Relaxed point defects in Ca3AsN (Pnma)

Each is one defect in a periodic cell, named by the atoms that it adds and removes. Nearby atoms may have rearranged, and its site needn't be the most stable one. Unless it was free, the lattice is the bulk crystal's, which may come from another functional.

One Ca vacancy (As16Ca47N16), relaxed in r2SCAN:
79
Lattice="-13.3976 0 0 -13.3976 0 13.4013 6.6988 9.5046 -6.7006" pbc="T T T"
N 6.681 9.501 -6.688
Ca 1.853 9.39 -5.22
Ca -4.909 9.4 -5.037
Ca -8.214 9.375 -4.865
Ca -1.473 9.412 -4.777
As -6.735 7.009 -3.426
As 0.111 7.097 -3.392
N -10.032 9.5 -3.364
N -3.245 9.482 -3.397
N -3.378 4.762 -3.344
Ca -10.054 7.123 -3.195
Ca -3.567 7.204 -3.049
Ca -5.248 4.553 -1.887
Ca 1.482 4.644 -1.859
Ca -1.882 4.643 -1.494
Ca -8.563 4.686 -1.505
Ca -6.583 7.2 -0.28
Ca -0.019 7.128 -0.185
As -10.122 2.387 -0.006
As -3.434 2.357 -0.027
N -6.701 4.755 -0.02
N -0.01 4.754 -0.014
As -10.016 7.104 -0.012
N -0.022 9.496 -0.013
Ca -13.395 2.374 0.148
Ca -6.711 2.361 0.14
As -3.227 7.04 0.094
N -6.75 9.496 0.113
Ca -4.754 9.422 1.305
Ca -11.509 9.396 1.445
Ca -11.551 4.808 1.486
Ca -4.868 4.83 1.491
Ca -8.219 4.807 1.834
Ca -14.901 4.897 1.852
Ca -14.84 9.392 1.913
Ca -8.135 9.424 1.88
Ca -3.318 2.374 3.195
As -6.703 2.395 3.327
As -13.499 2.482 3.311
N -3.366 4.752 3.347
N -3.37 9.5 3.33
Ca -10.266 2.285 3.413
N -10.072 4.736 3.35
As -13.344 7.145 3.354
Ca -10.028 7.131 3.436
As -6.694 7.083 3.397
Ca -16.817 7.127 3.466
Ca -5.202 0.114 4.831
Ca -5.206 4.639 4.845
Ca -11.931 4.799 4.822
Ca -15.059 0.11 5.129
Ca -15.269 4.615 5.206
Ca -8.546 4.663 5.171
Ca -8.735 0.092 5.294
Ca -13.193 2.302 6.623
Ca -13.478 7.133 6.59
Ca -6.715 7.119 6.575
As -16.826 2.368 6.669
N -13.405 4.744 6.687
N -6.701 4.741 6.686
As -16.74 7.126 6.672
As -10.029 7.134 6.665
N -13.416 9.499 6.69
Ca -20.101 2.366 6.819
As -10 2.489 6.784
Ca -18.256 4.886 8.192
Ca -11.564 4.866 8.196
Ca -21.636 4.789 8.516
Ca -14.901 4.833 8.563
Ca -16.735 2.368 9.881
Ca -10.063 2.367 9.917
N -16.763 0 10.039
As -20.161 2.339 10.053
As -13.479 2.395 10.095
N -10.069 4.742 10.054
Ca -18.63 0.071 11.522
Ca -11.932 0.088 11.538
Ca -22.011 0.093 11.945
Ca -15.279 0.098 11.911
